Relaxed point defects in BaSb2O6 (P-31m)

Each is one defect in a periodic cell, named by the atoms that it adds and removes. Nearby atoms may have rearranged, and its site needn't be the most stable one. Unless it was free, the lattice is the bulk crystal's, which may come from another functional.

O in place of one Ba atom (Ba7O49Sb16, charge +1, atomic moments summing to 0.9 μB), relaxed in r2SCAN:
72
Lattice="-5.3231 -9.2199 0 -10.6462 0 0 0 0 -11.6145" pbc="T T T"
O -0.611 -0.016 -10.47
O -6.365 -8.08 -9.878
O -11.614 -7.365 -9.871
O -14.295 -6.428 -9.852
O -6.288 -1.877 -9.869
O -1.039 -1.173 -9.876
O -8.447 -0.012 -9.899
O -8.979 -6.37 -9.773
O -5.881 -4.75 -9.834
O -11.203 -4.493 -9.833
O -3.655 -2.877 -9.77
O -8.97 -2.817 -9.848
O -3.546 -0.015 -9.701
Sb -13.228 -7.732 -8.76
Sb -7.904 -1.511 -8.758
Sb -5.156 -6.165 -8.664
Sb -10.683 -6.081 -8.707
Sb -5.36 -3.164 -8.706
Sb -10.476 -3.081 -8.659
Sb -8.182 -7.743 -8.62
Sb -2.858 -1.505 -8.617
O -6.876 -6.54 -7.826
O -12.197 -2.707 -7.821
O -12.339 -6.323 -7.651
O -7.016 -2.923 -7.65
O -14.904 -7.561 -7.639
O -9.578 -1.686 -7.636
O -7.24 -0.011 -7.628
O -9.704 -7.34 -7.489
O -4.709 -4.655 -7.533
O -10.033 -4.594 -7.531
O -4.381 -1.907 -7.487
O -2.245 -0.013 -7.474
Ba -7.948 -4.656 -5.687
Ba -13.272 -4.592 -5.686
Ba -5.317 -0.012 -5.664
Ba -0.029 -0.014 -5.692
O -11.717 -7.424 -4.059
O -3.701 -6.391 -4.063
O -9.027 -2.859 -4.067
O -6.393 -1.826 -4.063
O -8.617 -0.014 -4.05
O -6.358 -7.414 -4.035
O -9.02 -6.452 -4.041
O -11.223 -4.634 -4.037
O -5.896 -4.616 -4.038
O -3.694 -2.795 -4.041
O -11.682 -1.832 -4.037
O -3.212 -0.013 -4.043
Sb -13.345 -7.695 -2.912
Sb -7.963 -7.711 -2.871
Sb -10.645 -6.184 -2.921
Sb -5.317 -6.154 -2.884
Sb -10.643 -3.096 -2.886
Sb -5.319 -3.064 -2.924
Sb -8.022 -1.557 -2.915
Sb -2.641 -1.535 -2.87
O -7.336 -0.017 -1.872
O -9.626 -7.467 -1.789
O -4.275 -7.395 -1.77
O -12.262 -6.433 -1.79
O -6.99 -6.334 -1.813
O -10.049 -4.658 -1.786
O -4.724 -4.589 -1.787
O -12.313 -2.911 -1.813
O -6.938 -2.817 -1.794
O -9.597 -1.858 -1.774
O -4.304 -1.778 -1.791
O -2.067 -0.012 -1.756
Ba -13.323 -4.688 -0.114
Ba -8.003 -4.553 -0.115
Ba -5.424 -0.011 -0.117

O in place of one Ba atom (Ba7O49Sb16, charge -1, atomic moments summing to 0.8 μB), loosely relaxed in r2SCAN:
72
Lattice="-5.3231 -9.2199 0 -10.6462 0 0 0 0 -11.6145" pbc="T T T"
O -0.573 -0.985 -10.898
O -1.028 -1.779 -9.914
O -8.681 -9.202 -9.779
O -11.673 -7.436 -9.826
O -6.372 -7.414 -9.827
O -9.027 -6.354 -9.808
O -3.652 -6.325 -9.767
O -11.244 -4.601 -9.798
O -5.927 -4.606 -9.827
O -8.951 -2.896 -9.779
O -3.686 -2.819 -9.797
O -6.312 -1.773 -9.807
O -8.56 -0.005 -9.825
Sb -13.324 -7.699 -8.715
Sb -7.97 -7.652 -8.719
Sb -10.657 -6.18 -8.683
Sb -5.33 -6.169 -8.716
Sb -10.549 -3.136 -8.672
Sb -5.346 -3.099 -8.682
Sb -7.965 -1.507 -8.718
Sb -2.765 -1.485 -8.671
O -1.606 -2.783 -7.729
O -12.699 -9.217 -7.556
O -9.606 -7.457 -7.578
O -4.31 -7.464 -7.59
O -12.283 -6.413 -7.567
O -6.958 -6.385 -7.558
O -4.735 -4.625 -7.568
O -6.978 -2.827 -7.578
O -9.629 -1.765 -7.604
O -2.036 -0.002 -7.604
O -10.058 -4.646 -7.519
O -4.317 -1.814 -7.518
Ba -5.315 -9.206 -5.76
Ba -2.657 -4.601 -5.778
Ba -10.675 -9.194 -5.747
Ba -7.947 -4.621 -5.747
O -9.022 -6.424 -4.052
O -3.69 -6.39 -4.061
O -9.023 -2.825 -4.057
O -6.376 -1.805 -4.052
O -3.257 -0.005 -4.058
O -13.915 -9.217 -4.034
O -11.701 -7.409 -4.048
O -6.347 -7.439 -4.035
O -11.236 -4.597 -4.036
O -5.889 -4.616 -4.048
O -3.687 -2.807 -4.036
O -1.029 -1.783 -4.025
Sb -13.325 -7.68 -2.897
Sb -7.975 -7.702 -2.898
Sb -5.312 -6.159 -2.896
Sb -10.644 -6.145 -2.925
Sb -10.639 -3.057 -2.883
Sb -5.322 -3.069 -2.925
Sb -8.006 -1.539 -2.898
Sb -2.651 -1.521 -2.884
O -6.995 -6.322 -1.85
O -7.411 -9.217 -1.78
O -9.629 -7.436 -1.796
O -4.27 -7.395 -1.779
O -12.265 -6.386 -1.788
O -10.031 -4.624 -1.792
O -4.72 -4.594 -1.789
O -1.667 -2.887 -1.808
O -6.949 -2.837 -1.796
O -9.599 -1.81 -1.778
O -4.312 -1.778 -1.793
O -7.302 0 -1.85
Ba -10.668 -9.21 -0.044
Ba -2.694 -4.667 -0.033
Ba -7.967 -4.623 -0.044

O in place of one Sb atom (Ba8O49Sb15, charge +1), loosely relaxed in r2SCAN:
72
Lattice="-5.3231 -9.2199 0 -10.6462 0 0 0 0 -11.6145" pbc="T T T"
Ba -15.843 -9.207 -11.594
Ba -2.676 -4.616 -11.606
O -8.533 -9.193 -9.999
O -6.492 -7.011 -9.973
O -8.264 -0.181 -9.979
O -11.563 -7.4 -9.921
O -9.091 -6.307 -9.886
O -1.016 -1.753 -9.86
O -11.365 -4.553 -9.755
O -9.026 -2.923 -9.786
O -6.289 -2.112 -9.793
O -3.659 -2.92 -9.712
O -14.492 -6.753 -9.627
O -6.228 -4.748 -9.599
O -6.047 -5.999 -9.001
Sb -13.091 -7.868 -8.799
Sb -8.121 -7.664 -8.848
Sb -2.648 -1.49 -8.761
Sb -10.668 -6.065 -8.699
Sb -10.672 -3.021 -8.674
Sb -7.918 -1.676 -8.705
Sb -5.228 -3.108 -8.431
O -14.935 -7.452 -8.268
O -7.019 -6.199 -7.909
O -7.295 -9.073 -7.763
O -4.289 -1.509 -7.669
O -9.589 -7.367 -7.595
O -12.261 -6.502 -7.612
O -9.609 -1.703 -7.64
O -7.324 -0.098 -7.585
O -10.088 -4.562 -7.539
O -1.622 -2.674 -7.533
O -6.954 -2.805 -7.43
O -4.68 -4.42 -7.249
Ba -13.258 -4.651 -5.81
Ba -0.022 -0.017 -5.801
Ba -10.633 -9.188 -5.737
Ba -7.936 -4.623 -5.744
O -11.699 -7.44 -4.017
O -6.358 -7.434 -4.016
O -9.01 -6.444 -4.003
O -3.726 -6.394 -4.02
O -11.196 -4.636 -4.013
O -5.965 -4.593 -3.958
O -8.96 -2.86 -3.992
O -3.651 -2.858 -3.996
O -11.612 -1.791 -4.004
O -6.317 -1.757 -3.992
O -8.612 -0.003 -4.018
O -3.218 -0.04 -4.012
Sb -13.33 -7.667 -2.901
Sb -7.978 -7.724 -2.868
Sb -10.641 -6.185 -2.881
Sb -5.346 -6.141 -2.875
Sb -10.609 -3.111 -2.889
Sb -5.288 -3.063 -2.88
Sb -2.605 -1.567 -2.883
Sb -7.968 -1.528 -2.894
O -12.744 -9.197 -1.768
O -9.64 -7.52 -1.773
O -4.299 -7.418 -1.753
O -12.294 -6.381 -1.778
O -10.022 -4.653 -1.76
O -12.248 -2.885 -1.772
O -9.589 -1.815 -1.751
O -1.978 -0.029 -1.77
O -6.97 -6.414 -1.748
O -4.732 -4.613 -1.738
O -6.897 -2.751 -1.728
O -4.23 -1.804 -1.75
Ba -8.007 -4.545 -0.076
Ba -5.43 -0.168 -0.019

O in place of one Sb atom (Ba8O49Sb15, charge +3, atomic moments summing to 1.7 μB), loosely relaxed in r2SCAN:
72
Lattice="-5.3231 -9.2199 0 -10.6462 0 0 0 0 -11.6145" pbc="T T T"
O -6.407 -7.043 -9.985
O -3.276 -0.023 -9.965
O -9.006 -6.328 -9.892
O -1.111 -1.829 -9.902
O -13.845 -9.208 -9.753
O -11.479 -7.473 -9.844
O -11.351 -4.616 -9.768
O -9.096 -2.834 -9.835
O -6.427 -1.925 -9.805
O -3.767 -2.949 -9.744
O -6.254 -4.703 -9.633
O -14.306 -6.461 -9.414
O -6.034 -5.996 -9.027
Sb -8.079 -7.715 -8.859
Sb -2.694 -1.542 -8.757
Sb -12.928 -7.886 -8.666
Sb -10.563 -6.06 -8.697
Sb -10.724 -3.044 -8.703
Sb -8.053 -1.648 -8.659
Sb -5.352 -3.033 -8.574
O -4.01 -6.772 -8.12
O -6.965 -6.243 -7.902
O -7.279 -9.137 -7.78
O -9.512 -7.364 -7.587
O -10.039 -4.54 -7.565
O -1.684 -2.759 -7.567
O -9.706 -1.72 -7.607
O -4.328 -1.64 -7.614
O -12.13 -6.523 -7.528
O -7.006 -2.874 -7.503
O -7.351 -0.147 -7.471
O -4.75 -4.438 -7.295
Ba -10.563 -9.154 -5.669
Ba -8.001 -4.682 -5.691
Ba -13.145 -4.631 -5.69
Ba -0.092 -0.084 -5.691
O -11.732 -7.456 -4.015
O -6.368 -7.413 -4.047
O -9.053 -6.497 -4.029
O -3.72 -6.393 -4.027
O -11.168 -4.671 -4.019
O -5.94 -4.59 -4.01
O -8.954 -2.875 -4.014
O -3.643 -2.864 -4.025
O -11.624 -1.875 -4.037
O -6.299 -1.745 -4.01
O -3.158 -0.056 -4.049
O -8.635 -0.022 -4.019
Sb -13.364 -7.689 -2.897
Sb -7.97 -7.726 -2.89
Sb -10.658 -6.23 -2.872
Sb -5.351 -6.137 -2.898
Sb -10.586 -3.143 -2.898
Sb -5.282 -3.072 -2.909
Sb -2.599 -1.581 -2.904
Sb -7.952 -1.54 -2.919
O -12.78 -9.217 -1.76
O -9.628 -7.545 -1.785
O -4.341 -7.439 -1.767
O -12.307 -6.418 -1.767
O -6.992 -6.391 -1.787
O -10.057 -4.69 -1.757
O -4.728 -4.617 -1.765
O -12.208 -2.852 -1.771
O -6.882 -2.763 -1.758
O -9.554 -1.88 -1.759
O -4.208 -1.831 -1.767
O -1.984 -0.036 -1.792
Ba -8.036 -4.526 -0.144
Ba -2.626 -4.543 -0.099
Ba -10.565 -0.13 -0.105
Ba -5.384 -0.137 -0.13

O in place of one Sb atom (Ba8O49Sb15, charge -1, atomic moments summing to 1.7 μB), loosely relaxed in r2SCAN:
72
Lattice="-5.3231 -9.2199 0 -10.6462 0 0 0 0 -11.6145" pbc="T T T"
Ba -10.542 -9.151 -11.55
Ba -7.929 -4.65 -11.552
Ba -10.609 -0.042 -11.612
Ba -2.853 -4.669 -11.513
O -5.649 -4.354 -10.255
O -4.057 -6.747 -10.011
O -3.591 -2.561 -10.009
O -8.355 -9.055 -9.855
O -11.947 -7.36 -9.897
O -6.276 -7.323 -9.912
O -9.103 -6.403 -9.854
O -6.374 -1.653 -9.902
O -11.33 -4.574 -9.837
O -9.002 -2.887 -9.809
O -11.549 -1.696 -9.754
O -8.693 -0.068 -9.726
O -5.282 -6.509 -9.316
Sb -5.261 -3.014 -8.951
Sb -10.759 -6.166 -8.766
Sb -10.634 -3.097 -8.672
Sb -7.961 -1.589 -8.699
Sb -2.589 -1.449 -8.723
Sb -13.432 -7.751 -8.571
Sb -8.022 -7.567 -8.563
O -4.436 -4.385 -7.793
O -9.837 -7.579 -7.718
O -6.859 -2.911 -7.727
O -4.288 -1.745 -7.709
O -12.342 -6.368 -7.612
O -10.097 -4.68 -7.597
O -1.639 -2.81 -7.587
O -7.303 -0.073 -7.581
O -7.435 -9.194 -7.503
O -9.54 -1.899 -7.5
O -14.827 -7.471 -7.35
O -7.209 -6.362 -7.427
Ba -7.968 -4.555 -5.868
Ba -5.326 -9.184 -5.838
Ba -13.342 -4.709 -5.821
Ba -5.279 -0.055 -5.814
O -11.654 -7.472 -3.988
O -6.33 -7.492 -3.979
O -14.315 -6.414 -3.988
O -9.001 -6.396 -4.006
O -11.283 -4.625 -4
O -5.917 -4.642 -4.037
O -9.047 -2.829 -4.002
O -3.705 -2.834 -4.026
O -6.378 -1.804 -4.027
O -1.042 -1.781 -3.978
O -8.603 -0.008 -3.979
O -3.276 -0.012 -3.989
Sb -13.288 -7.704 -2.861
Sb -7.979 -7.695 -2.882
Sb -5.314 -6.171 -2.895
Sb -10.639 -6.149 -2.885
Sb -10.67 -3.091 -2.874
Sb -5.343 -3.092 -2.91
Sb -8.001 -1.557 -2.881
Sb -2.681 -1.559 -2.871
O -9.606 -7.433 -1.757
O -12.271 -6.392 -1.752
O -6.945 -6.404 -1.764
O -10.013 -4.617 -1.776
O -4.714 -4.621 -1.8
O -6.981 -2.879 -1.793
O -9.632 -1.799 -1.75
O -4.336 -1.785 -1.779
O -14.923 -7.437 -1.741
O -1.671 -2.875 -1.748
O -7.363 -0.032 -1.743
O -2.082 -0.02 -1.739

O in place of one Sb atom (Ba8O49Sb15, charge -3), loosely relaxed in r2SCAN:
72
Lattice="-5.3231 -9.2199 0 -10.6462 0 0 0 0 -11.6145" pbc="T T T"
Ba -2.767 -4.727 -11.506
Ba -7.976 -4.639 -11.525
Ba -5.407 -0.163 -11.475
Ba -5.216 -8.881 -11.388
O -14.075 -6.956 -10.588
O -8.319 -0.33 -10.104
O -11.521 -7.515 -9.876
O -6.523 -6.983 -9.888
O -5.83 -4.719 -9.901
O -3.632 -2.791 -9.861
O -6.323 -2.152 -9.892
O -8.441 -9.015 -9.849
O -11.323 -4.588 -9.797
O -11.598 -1.697 -9.802
O -9.01 -3.024 -9.727
O -9.008 -6.195 -9.606
O -5.58 -6.066 -9.289
Sb -13.389 -7.8 -9.017
Sb -2.659 -1.435 -8.771
Sb -10.755 -6.169 -8.681
Sb -10.682 -3.074 -8.657
Sb -7.911 -1.665 -8.731
Sb -5.215 -3.207 -8.603
Sb -7.986 -7.526 -8.479
O -14.967 -7.949 -8.017
O -12.495 -6.42 -7.785
O -7.221 -0.072 -7.808
O -4.351 -1.592 -7.749
O -9.788 -7.488 -7.554
O -1.689 -2.757 -7.605
O -9.564 -1.835 -7.564
O -10.268 -4.635 -7.454
O -6.905 -2.871 -7.526
O -2.102 -0.007 -7.547
O -4.539 -4.415 -7.368
O -7.152 -6.606 -7.078
Ba -5.324 -8.906 -6.009
Ba -13.211 -4.656 -5.903
Ba -5.392 -0.064 -5.879
Ba -7.992 -4.61 -5.849
O -13.895 -9.208 -4.051
O -11.665 -7.389 -4.05
O -3.728 -6.377 -4.074
O -8.649 -9.217 -3.963
O -6.39 -7.444 -3.98
O -11.217 -4.569 -3.987
O -5.999 -4.591 -3.978
O -3.69 -2.837 -4.003
O -6.357 -1.767 -3.993
O -1.01 -1.733 -3.987
O -8.998 -6.36 -3.95
O -8.99 -2.837 -3.944
Sb -13.31 -7.652 -2.947
Sb -10.645 -6.114 -2.87
Sb -5.353 -6.141 -2.913
Sb -5.328 -3.063 -2.885
Sb -7.993 -1.502 -2.871
Sb -2.654 -1.536 -2.878
Sb -8.01 -7.693 -2.843
Sb -10.644 -3.03 -2.85
O -4.311 -7.45 -1.853
O -12.661 -9.166 -1.813
O -12.322 -6.328 -1.833
O -4.726 -4.616 -1.784
O -1.661 -2.864 -1.771
O -4.298 -1.778 -1.762
O -9.662 -7.443 -1.731
O -6.958 -6.396 -1.735
O -10.031 -4.584 -1.731
O -6.949 -2.786 -1.734
O -9.631 -1.7 -1.742
O -2.047 -0.002 -1.742

O in place of one Sb atom (Ba8O49Sb15, charge -5), loosely relaxed in r2SCAN:
72
Lattice="-5.3231 -9.2199 0 -10.6462 0 0 0 0 -11.6145" pbc="T T T"
Ba -10.664 -9.158 -11.453
Ba -7.786 -4.813 -11.455
Ba -10.488 -0.076 -11.546
Ba -2.684 -4.575 -11.445
O -5.984 -6.943 -10.876
O -6.977 -7.963 -10.452
O -11.103 -4.627 -9.874
O -9.041 -2.602 -9.908
O -1.17 -1.903 -9.922
O -8.955 -6.432 -9.777
O -14.002 -8.987 -9.695
O -11.574 -7.471 -9.661
O -13.964 -6.108 -9.719
O -6.286 -4.32 -9.684
O -3.831 -2.94 -9.711
O -6.342 -1.553 -9.655
O -3.504 -0.117 -9.654
Sb -10.623 -3.043 -8.762
Sb -7.905 -7.79 -8.686
Sb -10.525 -6.137 -8.655
Sb -2.755 -1.668 -8.684
Sb -8.032 -1.336 -8.673
Sb -13.343 -7.41 -8.534
Sb -5.495 -3.124 -8.507
O -9.813 -4.514 -7.677
O -12.294 -3.009 -7.663
O -9.776 -1.612 -7.673
O -1.976 -0.216 -7.638
O -12.726 -9.082 -7.517
O -9.53 -7.457 -7.522
O -6.813 -6.853 -7.482
O -4.316 -1.77 -7.489
O -12.014 -6.274 -7.431
O -7.157 -2.57 -7.434
O -14.493 -7.126 -7.046
O -5.163 -4.265 -7.019
Ba -5.298 -8.849 -6.059
Ba -7.576 -4.845 -6.119
Ba -2.965 -4.775 -6.005
Ba -10.71 -9.202 -5.918
O -9.036 -6.426 -4.087
O -8.929 -2.917 -4.052
O -11.613 -1.756 -4.06
O -3.275 -0.03 -4.054
O -11.675 -7.49 -4.004
O -6.331 -7.427 -4.04
O -14.324 -6.386 -3.953
O -11.316 -4.639 -4.039
O -5.878 -4.609 -3.974
O -3.636 -2.875 -3.982
O -6.273 -1.756 -3.987
O -8.568 -0.028 -4.03
Sb -7.992 -7.693 -2.958
Sb -10.609 -3.105 -2.983
Sb -13.306 -7.719 -2.886
Sb -10.649 -6.155 -2.933
Sb -5.322 -6.157 -2.855
Sb -5.27 -3.075 -2.864
Sb -7.955 -1.584 -2.934
Sb -2.597 -1.545 -2.929
O -7.036 -6.326 -1.899
O -9.6 -1.805 -1.853
O -7.313 -9.206 -1.849
O -14.956 -7.501 -1.787
O -9.627 -7.48 -1.829
O -12.27 -6.419 -1.771
O -9.996 -4.633 -1.839
O -12.222 -2.841 -1.819
O -6.922 -2.845 -1.773
O -4.234 -1.765 -1.764
O -7.383 -0.041 -1.766
O -4.706 -4.627 -1.722

O in place of one Sb atom (Ba8O49Sb15, charge +2, atomic moments summing to 0.8 μB), loosely relaxed in r2SCAN:
72
Lattice="-5.3231 -9.2199 0 -10.6462 0 0 0 0 -11.6145" pbc="T T T"
O -8.562 -9.219 -9.993
O -6.441 -7.026 -10.013
O -11.49 -7.44 -9.869
O -9.035 -6.32 -9.905
O -1.059 -1.793 -9.89
O -11.329 -4.574 -9.773
O -9.04 -2.851 -9.808
O -8.397 -0.063 -9.823
O -3.712 -2.932 -9.724
O -6.329 -2.002 -9.748
O -6.276 -4.7 -9.637
O -14.367 -6.611 -9.517
O -6.042 -5.976 -9.042
Sb -8.084 -7.691 -8.872
Sb -2.666 -1.518 -8.764
Sb -12.958 -7.868 -8.708
Sb -10.583 -6.043 -8.704
Sb -10.68 -3.016 -8.692
Sb -7.962 -1.66 -8.65
Sb -5.268 -3.108 -8.455
O -4.13 -7.011 -8.205
O -6.984 -6.224 -7.917
O -7.267 -9.099 -7.786
O -9.53 -7.356 -7.603
O -12.172 -6.484 -7.575
O -10.031 -4.535 -7.562
O -1.631 -2.706 -7.552
O -9.647 -1.695 -7.616
O -4.28 -1.577 -7.624
O -7.346 -0.099 -7.482
O -6.967 -2.822 -7.423
O -4.72 -4.49 -7.308
Ba -13.266 -4.618 -5.767
Ba -10.579 -9.177 -5.69
Ba -7.939 -4.676 -5.724
Ba -0.084 -0.073 -5.723
O -11.733 -7.471 -4.011
O -6.376 -7.416 -4.033
O -9.051 -6.477 -4.023
O -3.731 -6.399 -4.015
O -11.217 -4.668 -4.022
O -5.95 -4.593 -3.983
O -8.969 -2.883 -4.017
O -3.659 -2.849 -4.013
O -11.63 -1.843 -4.023
O -6.319 -1.756 -4.006
O -8.642 -0.023 -4.017
O -3.184 -0.048 -4.033
Sb -13.364 -7.692 -2.893
Sb -7.987 -7.72 -2.878
Sb -10.671 -6.22 -2.883
Sb -5.356 -6.14 -2.881
Sb -10.611 -3.146 -2.907
Sb -5.291 -3.068 -2.894
Sb -2.608 -1.574 -2.891
Sb -7.976 -1.549 -2.916
O -9.648 -7.539 -1.78
O -4.338 -7.438 -1.754
O -12.314 -6.419 -1.764
O -6.994 -6.398 -1.769
O -10.062 -4.686 -1.764
O -12.233 -2.867 -1.772
O -9.583 -1.874 -1.761
O -4.226 -1.817 -1.757
O -7.465 -0.005 -1.757
O -1.994 -0.029 -1.777
O -4.735 -4.615 -1.747
O -6.898 -2.764 -1.748
Ba -2.648 -4.562 -0.052
Ba -8.043 -4.529 -0.126
Ba -5.411 -0.167 -0.077
Ba -10.551 -0.096 -0.068

O in place of one Sb atom (Ba8O49Sb15, charge -2, atomic moments summing to 0.9 μB), loosely relaxed in r2SCAN:
72
Lattice="-5.3231 -9.2199 0 -10.6462 0 0 0 0 -11.6145" pbc="T T T"
Ba -15.943 -9.205 -11.563
Ba -10.574 -9.168 -11.486
Ba -7.891 -4.675 -11.531
Ba -2.887 -4.707 -11.462
O -5.561 -4.33 -10.342
O -6.375 -7.2 -10.014
O -4.082 -6.798 -10.032
O -3.526 -2.57 -9.993
O -8.329 -9.026 -9.909
O -11.991 -7.341 -9.903
O -9.172 -6.38 -9.893
O -6.312 -1.808 -9.917
O -11.389 -4.548 -9.785
O -8.988 -2.946 -9.787
O -8.639 -0.134 -9.761
O -11.509 -1.66 -9.725
O -5.321 -6.381 -9.435
Sb -10.805 -6.169 -8.758
Sb -5.142 -3.116 -8.837
Sb -7.884 -1.646 -8.718
Sb -2.581 -1.396 -8.726
Sb -13.466 -7.799 -8.563
Sb -8.018 -7.515 -8.629
Sb -10.626 -3.081 -8.646
O -9.826 -7.573 -7.751
O -4.339 -4.436 -7.794
O -4.288 -1.597 -7.758
O -6.816 -2.95 -7.697
O -7.395 -9.104 -7.552
O -12.359 -6.434 -7.576
O -10.143 -4.687 -7.571
O -7.214 -0.111 -7.649
O -7.268 -6.251 -7.509
O -1.593 -2.696 -7.531
O -9.463 -1.932 -7.49
O -14.848 -7.667 -7.332
Ba -2.773 -4.668 -5.907
Ba -7.98 -4.528 -5.879
Ba -0.033 -0.057 -5.838
Ba -5.277 -0.033 -5.846
O -13.948 -9.218 -3.961
O -11.653 -7.482 -3.974
O -6.328 -7.498 -3.989
O -14.311 -6.39 -3.983
O -9.001 -6.402 -4.003
O -11.282 -4.628 -3.974
O -5.944 -4.632 -4.03
O -9.062 -2.821 -3.977
O -3.72 -2.833 -4.004
O -6.396 -1.788 -4.014
O -3.272 -0.029 -3.988
O -1.053 -1.799 -3.944
Sb -13.294 -7.69 -2.859
Sb -7.98 -7.708 -2.889
Sb -10.637 -6.156 -2.874
Sb -5.318 -6.165 -2.909
Sb -5.361 -3.083 -2.902
Sb -8.021 -1.544 -2.862
Sb -10.679 -3.101 -2.837
Sb -2.69 -1.57 -2.846
O -9.611 -7.461 -1.761
O -6.949 -6.409 -1.778
O -9.996 -4.628 -1.756
O -4.732 -4.616 -1.798
O -6.999 -2.874 -1.784
O -4.358 -1.772 -1.766
O -14.932 -7.426 -1.743
O -12.269 -6.394 -1.74
O -1.687 -2.889 -1.718
O -9.652 -1.783 -1.726
O -7.373 -0.02 -1.733
O -2.072 -0.023 -1.739

O in place of one Sb atom (Ba8O49Sb15, charge -4, atomic moments summing to 0.9 μB), loosely relaxed in r2SCAN:
72
Lattice="-5.3231 -9.2199 0 -10.6462 0 0 0 0 -11.6145" pbc="T T T"
Ba -10.475 -0.182 -11.608
Ba -10.628 -9.199 -11.469
Ba -7.984 -4.649 -11.458
Ba -2.66 -4.564 -11.485
O -6.247 -6.922 -10.779
O -6.374 -7.883 -9.859
O -14.067 -6.217 -9.909
O -11.03 -4.617 -9.942
O -6.212 -4.311 -9.865
O -9.05 -2.587 -9.934
O -1.127 -1.873 -9.923
O -14.006 -9.009 -9.766
O -3.806 -2.873 -9.801
O -11.567 -7.452 -9.739
O -8.85 -6.465 -9.708
O -6.354 -1.554 -9.712
O -3.307 -0.012 -9.72
Sb -10.613 -3.044 -8.764
Sb -10.538 -6.136 -8.708
Sb -2.729 -1.649 -8.721
Sb -8.032 -1.319 -8.708
Sb -13.38 -7.402 -8.631
Sb -5.489 -3.121 -8.615
Sb -7.959 -7.779 -8.467
O -9.812 -4.537 -7.705
O -12.312 -3.023 -7.709
O -9.759 -1.616 -7.679
O -12.721 -9.047 -7.584
O -12.106 -6.188 -7.579
O -4.347 -1.71 -7.611
O -1.991 -0.232 -7.57
O -9.67 -7.496 -7.504
O -7.141 -2.578 -7.514
O -14.563 -7.123 -7.168
O -6.947 -6.83 -7.216
O -5.147 -4.253 -7.124
Ba -5.27 -8.836 -6.014
Ba -3.007 -4.808 -6.01
Ba -7.589 -4.702 -6.037
Ba -5.439 -0.075 -5.893
O -8.943 -2.924 -4.059
O -11.617 -1.734 -4.051
O -11.669 -7.511 -4.001
O -6.338 -7.444 -3.973
O -14.338 -6.436 -3.95
O -9.014 -6.394 -4.034
O -11.334 -4.649 -4.047
O -5.867 -4.639 -3.952
O -3.633 -2.876 -3.981
O -6.281 -1.816 -3.995
O -8.554 -0.054 -4.027
O -3.291 -0.011 -4.012
Sb -10.629 -3.111 -3
Sb -13.299 -7.745 -2.875
Sb -8 -7.68 -2.906
Sb -10.661 -6.162 -2.931
Sb -5.254 -3.101 -2.85
Sb -7.948 -1.611 -2.932
Sb -2.607 -1.535 -2.921
Sb -5.315 -6.18 -2.82
O -7.338 -9.209 -1.795
O -14.95 -7.536 -1.764
O -9.64 -7.465 -1.791
O -12.281 -6.43 -1.776
O -7.001 -6.356 -1.79
O -10.033 -4.629 -1.84
O -6.916 -2.872 -1.774
O -12.217 -2.819 -1.812
O -9.584 -1.851 -1.844
O -4.239 -1.778 -1.758
O -7.38 -0.073 -1.76
O -4.667 -4.646 -1.722

Ba in place of one O atom (Ba9O47Sb16, charge +2), loosely relaxed in r2SCAN:
72
Lattice="-5.3231 -9.2199 0 -10.6462 0 0 0 0 -11.6145" pbc="T T T"
Ba -13.297 -4.607 -11.603
Ba -7.988 -4.606 -11.603
O -6.385 -7.221 -9.924
O -11.711 -2.002 -9.924
O -14.294 -6.488 -9.781
O -8.986 -6.406 -9.836
O -11.182 -4.688 -9.82
O -5.887 -4.525 -9.806
O -3.668 -2.82 -9.831
O -8.972 -2.701 -9.781
O -3.133 -0.003 -9.838
O -11.575 -7.538 -9.742
O -6.244 -1.664 -9.719
Ba -10.37 -0.003 -9.501
Sb -7.943 -7.645 -8.714
Sb -10.575 -6.196 -8.687
Sb -5.275 -6.042 -8.688
Sb -10.594 -3.176 -8.686
Sb -5.254 -3.024 -8.678
Sb -2.621 -1.581 -8.712
Sb -13.167 -7.73 -8.546
Sb -7.84 -1.487 -8.528
O -1.78 -0.002 -7.736
O -9.533 -7.485 -7.562
O -4.33 -7.448 -7.565
O -6.911 -6.363 -7.591
O -9.951 -4.663 -7.574
O -4.635 -4.559 -7.569
O -12.232 -2.865 -7.591
O -9.651 -1.77 -7.556
O -4.205 -1.74 -7.554
O -12.195 -6.389 -7.523
O -6.874 -2.835 -7.512
O -7.382 0 -7.228
Ba -13.305 -4.659 -5.772
Ba -7.978 -4.574 -5.77
Ba -15.907 -9.211 -5.669
Ba -10.587 -9.219 -5.729
O -8.577 -9.216 -4.079
O -11.687 -7.379 -4.057
O -9.049 -6.339 -4.057
O -3.716 -2.877 -4.058
O -6.358 -1.841 -4.056
O -3.738 -6.462 -4.044
O -5.965 -4.69 -4.03
O -11.296 -4.527 -4.027
O -9.055 -2.771 -4.039
O -8.608 -0.005 -3.957
O -6.362 -7.562 -3.914
O -1.029 -1.647 -3.909
Sb -13.274 -7.677 -2.902
Sb -8.099 -7.648 -2.932
Sb -5.333 -6.185 -2.89
Sb -10.696 -6.071 -2.925
Sb -5.363 -3.149 -2.927
Sb -10.655 -3.035 -2.89
Sb -7.945 -1.55 -2.902
Sb -2.772 -1.563 -2.935
O -9.702 -7.353 -1.81
O -12.32 -6.323 -1.815
O -4.727 -4.653 -1.792
O -10.068 -4.569 -1.785
O -6.987 -2.901 -1.813
O -4.375 -1.864 -1.813
O -7.315 -0.002 -1.788
O -7.854 -9.216 -1.711
O -14.877 -7.398 -1.744
O -6.959 -6.496 -1.735
O -1.631 -2.709 -1.733
O -9.545 -1.833 -1.739
Ba -0.325 -0.009 -0.888
Ba -5.172 0 -0.04
